Relaxed structures from a DFT study of these cases:
- Os (P63/mmc)
- pseudomorphic Os on Al(110)

They can include metastable forms and reference structures, such as a clean host or a free molecule. Learned potentials proposed many of the starting structures, and made any amorphous part.

Whole layers (Al11Os), relaxed in r2SCAN+rVV10 with the first 3 atoms held:
12
Lattice="2.821 0 0 0 3.9895 0 0 0 36.1" pbc="T T F"
Al 0 0 2
Al 1.411 1.995 3.411
Al 0 0 4.821
Al 1.411 1.995 6.206
Al 0 0 7.633
Al 1.411 1.995 9.059
Al 0 0 10.477
Al 1.411 1.995 11.858
Al 0 0 13.265
Al 1.411 1.995 14.7
Os 1.411 1.995 17.088
Al 0 0 17.415

Whole layers (Al11Os), relaxed in r2SCAN+rVV10 with the first 3 atoms held:
12
Lattice="2.821 0 0 0 3.9895 0 0 0 36.1" pbc="T T F"
Al 0 0 2
Al 1.411 1.995 3.411
Al 0 0 4.821
Al 1.411 1.995 6.209
Al 0.001 0 7.636
Al 1.413 1.995 9.063
Al 0.003 0.001 10.482
Al 1.414 1.996 11.875
Al 0.004 0.001 13.263
Al 1.415 1.995 14.695
Os 0.005 1.995 16.766
Al 1.415 0 17.255

Whole layers (Al11Os), relaxed in PBEsol with the first 3 atoms held:
12
Lattice="2.8386 0 0 0 4.0143 0 0 0 36.3245" pbc="T T F"
Al 0 0 2.012
Al 1.419 2.007 3.432
Al 0 0 4.851
Al 1.419 2.007 6.247
Al 0 0 7.679
Al 1.419 2.007 9.113
Al 0 0 10.539
Al 1.42 2.007 11.938
Al 0 0 13.339
Al 1.42 2.007 14.752
Os 0 2.007 16.799
Al 1.42 4.014 17.245

Whole layers (Al11Os), relaxed in rev-vdW-DF2 with the first 3 atoms held:
12
Lattice="2.8594 0 0 0 4.0438 0 0 0 36.5913" pbc="T T F"
Al 0 0 2.027
Al 1.43 2.022 3.457
Al 0 0 4.887
Al 1.43 2.022 6.289
Al 0 0 7.732
Al 1.43 2.022 9.178
Al 0 0 10.614
Al 1.43 2.022 12.018
Al 0 0 13.432
Al 1.43 2.022 14.849
Os 0 2.021 16.901
Al 1.43 4.043 17.363

Whole layers (Al11Os), relaxed in RPBE with the first 3 atoms held:
12
Lattice="2.8748 0 0 0 4.0656 0 0 0 36.7888" pbc="T T F"
Al 0 0 2.038
Al 1.437 2.033 3.476
Al 0 0 4.913
Al 1.438 2.033 6.325
Al 0 0 7.775
Al 1.438 2.033 9.229
Al 0 0 10.67
Al 1.438 2.033 12.088
Al 0.001 0 13.502
Al 1.438 2.033 14.943
Os 0.001 2.034 17.017
Al 1.438 0.001 17.462

Whole layers (Al11Os2, net moment 0.8 μB), relaxed in r2SCAN+rVV10 with the first 3 atoms held:
13
Lattice="2.821 0 0 0 3.9895 0 0 0 36.1" pbc="T T F"
Al 0 0 2
Al 1.411 1.995 3.411
Al 0 0 4.821
Al 1.411 1.995 6.208
Al 0 0 7.637
Al 1.411 1.995 9.063
Al 0 0 10.486
Al 1.411 1.995 11.87
Al 0 0 13.277
Al 1.411 1.995 14.698
Os 1.411 1.995 17.167
Al 0 0 17.695
Os 0 1.995 19.266

Whole layers (Al11Os2), relaxed in PBEsol with the first 3 atoms held:
13
Lattice="2.8386 0 0 0 4.0143 0 0 0 36.3245" pbc="T T F"
Al 0 0 2.012
Al 1.419 2.007 3.432
Al 0 0 4.851
Al 1.42 2.003 6.242
Al 0.001 4.009 7.67
Al 1.421 2 9.101
Al 0.002 4.006 10.485
Al 1.422 2.005 11.911
Al 0.002 4.013 13.277
Al 1.428 2.067 15.152
Os 0.009 0.07 15.77
Os 1.428 0.833 17.777
Al 0.009 2.852 18.419

Whole layers (Al11Os2), relaxed in rev-vdW-DF2 with the first 3 atoms held:
13
Lattice="2.8594 0 0 0 4.0438 0 0 0 36.5913" pbc="T T F"
Al 0 0 2.027
Al 1.43 2.022 3.457
Al 0 0 4.887
Al 1.428 2.017 6.286
Al 2.857 4.036 7.723
Al 1.426 2.01 9.167
Al 2.856 4.03 10.553
Al 1.426 2.014 11.994
Al 2.855 4.036 13.366
Al 1.424 2.082 15.294
Os 2.853 0.069 15.873
Os 1.424 0.82 17.905
Al 2.853 2.852 18.547

Whole layers (Al11Os2), relaxed in RPBE with the first 3 atoms held:
13
Lattice="2.8748 0 0 0 4.0656 0 0 0 36.7888" pbc="T T F"
Al 0 0 2.038
Al 1.437 2.033 3.476
Al 0 0 4.913
Al 1.439 2.029 6.322
Al 0.002 4.06 7.767
Al 1.441 2.025 9.218
Al 0.004 4.056 10.618
Al 1.442 2.029 12.062
Al 0.004 4.062 13.447
Al 1.448 2.085 15.34
Os 0.01 0.062 15.975
Os 1.448 0.751 18.033
Al 0.011 2.797 18.665

Whole layers (Al11Os2), relaxed in r2SCAN+rVV10 with the first 3 atoms held:
13
Lattice="2.821 0 0 0 3.9895 0 0 0 36.1" pbc="T T F"
Al 0 0 2
Al 1.411 1.995 3.411
Al 0 0 4.821
Al 1.409 1.992 6.203
Al 2.82 3.985 7.627
Al 1.409 1.988 9.053
Al 0 3.982 10.435
Al 1.411 1.991 11.848
Al 0.004 3.987 13.212
Al 1.407 2.032 14.986
Os 2.817 0.05 15.711
Os 1.406 0.612 17.772
Al 2.816 2.623 18.441

Whole layers (Al11Os2), relaxed in r2SCAN+rVV10 with the first 3 atoms held:
13
Lattice="2.821 0 0 0 3.9895 0 0 0 36.1" pbc="T T F"
Al 0 0 2
Al 1.411 1.995 3.411
Al 0 0 4.821
Al 1.411 1.995 6.224
Al 0 0 7.644
Al 1.411 1.995 9.074
Al 0 0 10.483
Al 1.411 1.995 11.886
Al 0 0 13.303
Al 1.411 1.995 14.759
Al 0 0 16.032
Os 1.411 1.995 17.411
Os 0 0 18.391

Whole layers (Al11Os2), relaxed in r2SCAN+rVV10 with the first 3 atoms held:
13
Lattice="2.821 0 0 0 3.9895 0 0 0 36.1" pbc="T T F"
Al 0 0 2
Al 1.411 1.995 3.411
Al 0 0 4.821
Al 1.411 1.995 6.215
Al 0 0 7.637
Al 1.411 1.995 9.058
Al 0 0 10.47
Al 1.411 1.995 11.865
Al 0 0 13.294
Al 1.411 1.995 14.655
Al 0 0 16.172
Os 1.411 1.995 17.231
Os 1.411 0 18.502

Whole layers (Al11Os2), relaxed in r2SCAN+rVV10 with the first 3 atoms held:
13
Lattice="2.821 0 0 0 3.9895 0 0 0 36.1" pbc="T T F"
Al 0 0 2
Al 1.411 1.995 3.411
Al 0 0 4.821
Al 1.411 1.995 6.224
Al 0 0 7.651
Al 1.411 1.995 9.079
Al 0 0 10.487
Al 1.411 1.995 11.917
Al 0 0 13.308
Al 1.411 1.995 14.874
Al 0 0 15.982
Os 0 1.995 17.401
Os 1.411 0 18.213

Whole layers (Al11Os2), relaxed in r2SCAN+rVV10 with the first 3 atoms held:
13
Lattice="2.821 0 0 0 3.9895 0 0 0 36.1" pbc="T T F"
Al 0 0 2
Al 1.411 1.995 3.411
Al 0 0 4.821
Al 1.411 1.995 6.219
Al 0 0 7.636
Al 1.411 1.995 9.065
Al 0 0 10.456
Al 1.411 1.995 11.909
Al 0 0 13.235
Al 1.411 1.995 14.834
Al 0 0 15.898
Os 0 1.995 17.4
Os 0 0 18.609

Whole layers (Al11Os2), relaxed in PBEsol with the first 3 atoms held:
13
Lattice="2.8386 0 0 0 4.0143 0 0 0 36.3245" pbc="T T F"
Al 0 0 2.012
Al 1.419 2.007 3.432
Al 0 0 4.851
Al 1.417 2.007 6.263
Al 2.834 0 7.686
Al 1.412 2.007 9.125
Al 2.828 0 10.535
Al 1.406 2.007 11.95
Al 2.824 0 13.366
Al 1.407 2.007 14.842
Al 2.827 0 16.095
Os 1.405 2.007 17.498
Os 2.824 0 18.448

Whole layers (Al11Os2), relaxed in rev-vdW-DF2 with the first 3 atoms held:
13
Lattice="2.8594 0 0 0 4.0438 0 0 0 36.5913" pbc="T T F"
Al 0 0 2.027
Al 1.43 2.022 3.457
Al 0 0 4.887
Al 1.43 2.022 6.31
Al 0 0 7.743
Al 1.43 2.022 9.196
Al 0 0 10.614
Al 1.43 2.022 12.042
Al 0 0 13.464
Al 1.43 2.022 14.953
Al 0 0 16.202
Os 1.43 2.022 17.612
Os 0 0 18.566

Whole layers (Al11Os2), relaxed in RPBE with the first 3 atoms held:
13
Lattice="2.8748 0 0 0 4.0656 0 0 0 36.7888" pbc="T T F"
Al 0 0 2.038
Al 1.437 2.033 3.476
Al 0 0 4.913
Al 1.437 2.033 6.342
Al 0 0 7.783
Al 1.437 2.033 9.241
Al 0 0 10.668
Al 1.437 2.033 12.101
Al 0 0 13.534
Al 1.437 2.033 15.027
Al 0 4.065 16.297
Os 1.437 2.032 17.716
Os 0 4.065 18.677

Whole layers (Al11Os3), relaxed in r2SCAN+rVV10 with the first 3 atoms held:
14
Lattice="2.821 0 0 0 3.9895 0 0 0 36.1" pbc="T T F"
Al 0 0 2
Al 1.411 1.995 3.411
Al 0 0 4.821
Al 1.407 1.995 6.207
Al 2.815 0.001 7.623
Al 1.402 1.995 9.036
Al 2.811 0.001 10.446
Al 1.398 1.996 11.845
Al 2.808 0.001 13.268
Al 1.397 1.996 14.553
Os 2.804 0.002 15.855
Os 1.39 1.996 17.012
Os 2.801 1.99 19.125
Al 1.39 3.984 19.702

Whole layers (Al11Os3), relaxed in PBEsol with the first 3 atoms held:
14
Lattice="2.8386 0 0 0 4.0143 0 0 0 36.3245" pbc="T T F"
Al 0 0 2.012
Al 1.419 2.007 3.432
Al 0 0 4.851
Al 1.416 2.007 6.244
Al 2.833 4.013 7.665
Al 1.411 2.005 9.079
Al 2.829 4.012 10.498
Al 1.407 2.004 11.898
Al 2.825 4.011 13.333
Al 1.406 2.003 14.606
Os 2.824 4.009 15.92
Os 1.403 2 17.055
Os 2.822 1.986 19.153
Al 1.403 3.992 19.655

Whole layers (Al11Os3), relaxed in rev-vdW-DF2 with the first 3 atoms held:
14
Lattice="2.8594 0 0 0 4.0438 0 0 0 36.5913" pbc="T T F"
Al 0 0 2.027
Al 1.43 2.022 3.457
Al 0 0 4.887
Al 1.428 2.022 6.284
Al 2.856 0 7.714
Al 1.425 2.022 9.136
Al 2.854 0 10.565
Al 1.423 2.022 11.97
Al 2.851 0 13.407
Al 1.421 2.022 14.682
Os 2.85 4.043 15.994
Os 1.42 2.021 17.141
Os 2.849 2.022 19.254
Al 1.42 0 19.761

Whole layers (Al11Os3), relaxed in RPBE with the first 3 atoms held:
14
Lattice="2.8748 0 0 0 4.0656 0 0 0 36.7888" pbc="T T F"
Al 0 0 2.038
Al 1.437 2.033 3.476
Al 0 0 4.913
Al 1.433 2.033 6.321
Al 2.867 0 7.758
Al 1.425 2.033 9.19
Al 2.859 0 10.625
Al 1.419 2.033 12.042
Al 2.854 0 13.488
Al 1.417 2.032 14.781
Os 2.848 0 16.1
Os 1.403 2.032 17.262
Os 2.84 2.03 19.392
Al 1.402 4.063 19.896

Whole layers (Al11Os3), relaxed in r2SCAN+rVV10 with the first 3 atoms held:
14
Lattice="2.821 0 0 0 3.9895 0 0 0 36.1" pbc="T T F"
Al 0 0 2
Al 1.411 1.995 3.411
Al 0 0 4.821
Al 1.411 1.995 6.217
Al 0 0 7.642
Al 1.411 1.995 9.063
Al 0 0 10.482
Al 1.411 1.995 11.877
Al 0 0 13.318
Al 1.411 1.995 14.677
Al 0 0 16.197
Os 1.411 1.995 17.27
Os 0 3.989 18.769
Os 1.41 1.994 19.76

Whole layers (Al11Os3), relaxed in r2SCAN+rVV10 with the first 3 atoms held:
14
Lattice="2.821 0 0 0 3.9895 0 0 0 36.1" pbc="T T F"
Al 0 0 2
Al 1.411 1.995 3.411
Al 0 0 4.821
Al 1.411 1.995 6.217
Al 0 0.001 7.642
Al 1.411 1.996 9.057
Al 0 0.001 10.477
Al 1.411 1.996 11.876
Al 0 0.002 13.306
Al 1.411 1.997 14.696
Al 0 0.002 16.063
Os 1.411 1.998 17.271
Os 0 0.003 18.539
Os 0 1.998 19.795

Whole layers (Al11Os3), relaxed in r2SCAN+rVV10 with the first 3 atoms held:
14
Lattice="2.821 0 0 0 3.9895 0 0 0 36.1" pbc="T T F"
Al 0 0 2
Al 1.411 1.995 3.411
Al 0 0 4.821
Al 1.411 1.995 6.212
Al 0 0 7.633
Al 1.411 1.995 9.052
Al 0 0 10.472
Al 1.411 1.995 11.859
Al 0 0.001 13.295
Al 1.411 1.995 14.639
Al 0 0.001 16.305
Os 1.411 1.996 17.177
Os 1.411 0.001 18.771
Os 0 1.996 19.476

Whole layers (Al11Os3), relaxed in r2SCAN+rVV10 with the first 3 atoms held:
14
Lattice="2.821 0 0 0 3.9895 0 0 0 36.1" pbc="T T F"
Al 0 0 2
Al 1.411 1.995 3.411
Al 0 0 4.821
Al 1.411 1.995 6.215
Al 0 0 7.641
Al 1.411 1.995 9.063
Al 0 0 10.482
Al 1.411 1.995 11.868
Al 0 0.001 13.308
Al 1.411 1.995 14.668
Al 0 0.001 16.404
Os 1.411 1.996 17.139
Os 1.411 0.001 18.916
Os 1.411 1.996 20.112

Whole layers (Al11Os3), relaxed in r2SCAN+rVV10 with the first 3 atoms held:
14
Lattice="2.821 0 0 0 3.9895 0 0 0 36.1" pbc="T T F"
Al 0 0 2
Al 1.411 1.995 3.411
Al 0 0 4.821
Al 1.411 1.994 6.223
Al 0 3.989 7.642
Al 1.411 1.993 9.071
Al 0 3.988 10.467
Al 1.411 1.992 11.92
Al 0 3.987 13.273
Al 1.411 1.991 14.824
Al 0 3.986 15.955
Os 0 1.991 17.244
Os 1.411 3.986 18.65
Os 0 1.991 19.686

Whole layers (Al11Os3), relaxed in r2SCAN+rVV10 with the first 3 atoms held:
14
Lattice="2.821 0 0 0 3.9895 0 0 0 36.1" pbc="T T F"
Al 0 0 2
Al 1.411 1.995 3.411
Al 0 0 4.821
Al 1.411 1.995 6.223
Al 0 0 7.64
Al 1.411 1.995 9.066
Al 0 0 10.459
Al 1.411 1.995 11.913
Al 0 0 13.269
Al 1.411 1.995 14.844
Al 0 0 15.919
Os 0 1.995 17.285
Os 1.411 3.989 18.332
Os 1.411 1.994 19.648

Whole layers (Al11Os3), relaxed in r2SCAN+rVV10 with the first 3 atoms held:
14
Lattice="2.821 0 0 0 3.9895 0 0 0 36.1" pbc="T T F"
Al 0 0 2
Al 1.411 1.995 3.411
Al 0 0 4.821
Al 1.411 1.995 6.225
Al 0 0 7.642
Al 1.411 1.995 9.075
Al 0 0 10.471
Al 1.411 1.995 11.922
Al 0 0 13.273
Al 1.411 1.995 14.84
Al 0 0 15.94
Os 0 1.995 17.282
Os 0 0 18.823
Os 1.411 1.995 19.544

Whole layers (Al11Os3), relaxed in r2SCAN+rVV10 with the first 3 atoms held:
14
Lattice="2.821 0 0 0 3.9895 0 0 0 36.1" pbc="T T F"
Al 0 0 2
Al 1.411 1.995 3.411
Al 0 0 4.821
Al 1.411 1.995 6.225
Al 0 0 7.643
Al 1.411 1.995 9.073
Al 0 0.001 10.465
Al 1.411 1.995 11.929
Al 0 0.001 13.259
Al 1.411 1.995 14.874
Al 0 0.001 15.913
Os 0 1.996 17.196
Os 0 0.001 18.86
Os 0 1.995 20.069

Whole layers (Al11Os3), relaxed in PBEsol with the first 3 atoms held:
14
Lattice="2.8386 0 0 0 4.0143 0 0 0 36.3245" pbc="T T F"
Al 0 0 2.012
Al 1.419 2.007 3.432
Al 0 0 4.851
Al 1.419 2.007 6.255
Al 0.001 0 7.685
Al 1.42 2.007 9.114
Al 0.001 4.014 10.54
Al 1.42 2.006 11.941
Al 0 4.014 13.39
Al 1.418 2.006 14.748
Al 2.837 4.013 16.286
Os 1.417 2.006 17.338
Os 2.837 4.013 18.854
Os 1.418 2.006 19.813

Whole layers (Al11Os3), relaxed in rev-vdW-DF2 with the first 3 atoms held:
14
Lattice="2.8594 0 0 0 4.0438 0 0 0 36.5913" pbc="T T F"
Al 0 0 2.027
Al 1.43 2.022 3.457
Al 0 0 4.887
Al 1.43 2.02 6.299
Al 0 4.041 7.738
Al 1.43 2.018 9.179
Al 0 4.038 10.616
Al 1.43 2.014 12.022
Al 0 4.034 13.484
Al 1.43 2.011 14.838
Al 0 4.031 16.399
Os 1.43 2.009 17.429
Os 0 4.029 18.975
Os 1.43 2.007 19.929

Whole layers (Al11Os3), relaxed in RPBE with the first 3 atoms held:
14
Lattice="2.8748 0 0 0 4.0656 0 0 0 36.7888" pbc="T T F"
Al 0 0 2.038
Al 1.437 2.033 3.476
Al 0 0 4.913
Al 1.437 2.031 6.333
Al 0 4.062 7.78
Al 1.437 2.028 9.227
Al 0 4.059 10.671
Al 1.437 2.025 12.087
Al 0 4.056 13.554
Al 1.437 2.022 14.925
Al 0 4.053 16.489
Os 1.437 2.02 17.541
Os 0 4.052 19.09
Os 1.437 2.019 20.051

Whole layers (Al11Os, net moment 0.4 μB), relaxed in r2SCAN+rVV10 with the first 3 atoms held:
12
Lattice="2.821 0 0 0 3.9895 0 0 0 36.1" pbc="T T F"
Al 0 0 2
Al 1.411 1.995 3.411
Al 0 0 4.821
Al 1.411 1.995 6.205
Al 0 0 7.616
Al 1.411 1.995 9.039
Al 0 0 10.432
Al 1.411 1.995 11.852
Al 0 0 13.228
Al 1.411 1.995 14.594
Os 0 0 15.795
Al 1.411 1.995 17.08

Whole layers (Al11Os), relaxed in PBEsol with the first 3 atoms held:
12
Lattice="2.8386 0 0 0 4.0143 0 0 0 36.3245" pbc="T T F"
Al 0 0 2.012
Al 1.419 2.007 3.432
Al 0 0 4.851
Al 1.419 2.007 6.241
Al 0 0 7.656
Al 1.419 2.007 9.083
Al 0 0 10.48
Al 1.419 2.007 11.905
Al 0 0 13.281
Al 1.419 2.007 14.651
Os 0 0 15.838
Al 1.419 2.007 17.129

Whole layers (Al11Os), relaxed in rev-vdW-DF2 with the first 3 atoms held:
12
Lattice="2.8594 0 0 0 4.0438 0 0 0 36.5913" pbc="T T F"
Al 0 0 2.027
Al 1.43 2.022 3.457
Al 0 0 4.887
Al 1.43 2.022 6.281
Al 0 0 7.704
Al 1.43 2.022 9.141
Al 0 0 10.544
Al 1.43 2.022 11.977
Al 0 0 13.347
Al 1.43 2.022 14.737
Os 0 0 15.896
Al 1.43 2.022 17.237

Whole layers (Al11Os, net moment 0.2 μB), relaxed in RPBE with the first 3 atoms held:
12
Lattice="2.8748 0 0 0 4.0656 0 0 0 36.7888" pbc="T T F"
Al 0 0 2.038
Al 1.437 2.033 3.476
Al 0 0 4.913
Al 1.437 2.033 6.318
Al 0 0 7.75
Al 1.437 2.033 9.194
Al 0 0 10.608
Al 1.437 2.033 12.049
Al 0 0 13.437
Al 1.437 2.033 14.826
Os 0 0 16.02
Al 1.437 2.033 17.341
